Relaxed point defects in La2AgIn8 (P4/mmm)

Each is one defect in a periodic cell, named by the atoms that it adds and removes. Nearby atoms may have rearranged, and its site needn't be the most stable one. Unless it was free, the lattice is the bulk crystal's, which may come from another functional.

One interstitial O atom (Ag6In48La12O), relaxed in r2SCAN with the lattice free:
67
Lattice="0.0207 14.6422 0 -9.7637 -14.6561 0 -14.6352 -14.663 12.2766" pbc="T T T"
Ag -9.722 -9.753 0.005
Ag -9.723 -4.865 0.001
Ag -4.837 0.004 0.019
In -7.281 -9.71 1.52
In -9.722 -7.309 1.508
In -7.285 -4.858 1.545
In -4.922 -2.438 1.522
In -7.317 -0.042 1.536
In -2.37 0.04 1.549
In -4.838 2.463 1.498
In -2.398 4.855 1.531
In -4.85 7.339 1.537
In -2.404 9.782 1.518
In -9.737 -12.228 1.553
In -9.662 -2.416 1.56
In -7.248 2.475 3.597
In -12.173 -7.304 3.697
In -7.28 -7.314 3.744
In -12.155 -2.448 3.656
La -4.855 0.011 3.734
In -12.166 -12.214 3.757
La -9.723 -9.729 3.761
La -9.727 -4.907 3.768
La -4.86 -4.865 3.79
La -4.826 4.895 3.794
In -7.299 -2.433 3.87
La -9.712 0.01 3.986
In -14.529 -17.142 6.135
In -12.365 -14.863 6.135
In -16.751 -14.486 6.135
In -14.384 -12.176 6.135
In -17.033 -9.947 6.135
In -12.2 -9.447 6.135
In -14.724 -7.312 6.135
In -9.612 -7.331 6.135
In -12.173 -4.988 6.135
In -7.31 -4.889 6.135
In -9.957 -2.626 6.135
O -9.127 0.681 6.135
In -10.034 2.724 6.135
La -19.476 -14.646 8.285
In -17.062 -17.089 8.4
La -19.491 -19.563 8.502
La -14.619 -14.645 8.536
In -12.166 -12.214 8.513
La -14.59 -9.761 8.476
La -19.466 -9.742 8.509
In -17.023 -7.328 8.526
La -14.603 -4.879 8.48
In -12.173 -7.304 8.573
In -12.155 -2.448 8.614
In -17.011 -12.181 8.673
In -21.925 -24.457 10.739
In -19.426 -17.072 10.71
In -17.081 -14.698 10.734
In -21.877 -14.63 10.721
In -19.48 -12.241 10.717
In -14.613 -7.317 10.733
In -17.028 -4.872 10.725
In -14.665 -2.452 10.749
In -19.486 -21.965 10.762
In -21.932 -19.53 10.752
In -14.602 -12.193 10.772
In -17.024 -9.724 10.75
Ag -19.487 -19.521 12.269
Ag -24.344 -14.666 12.251
Ag -19.465 -9.767 12.266
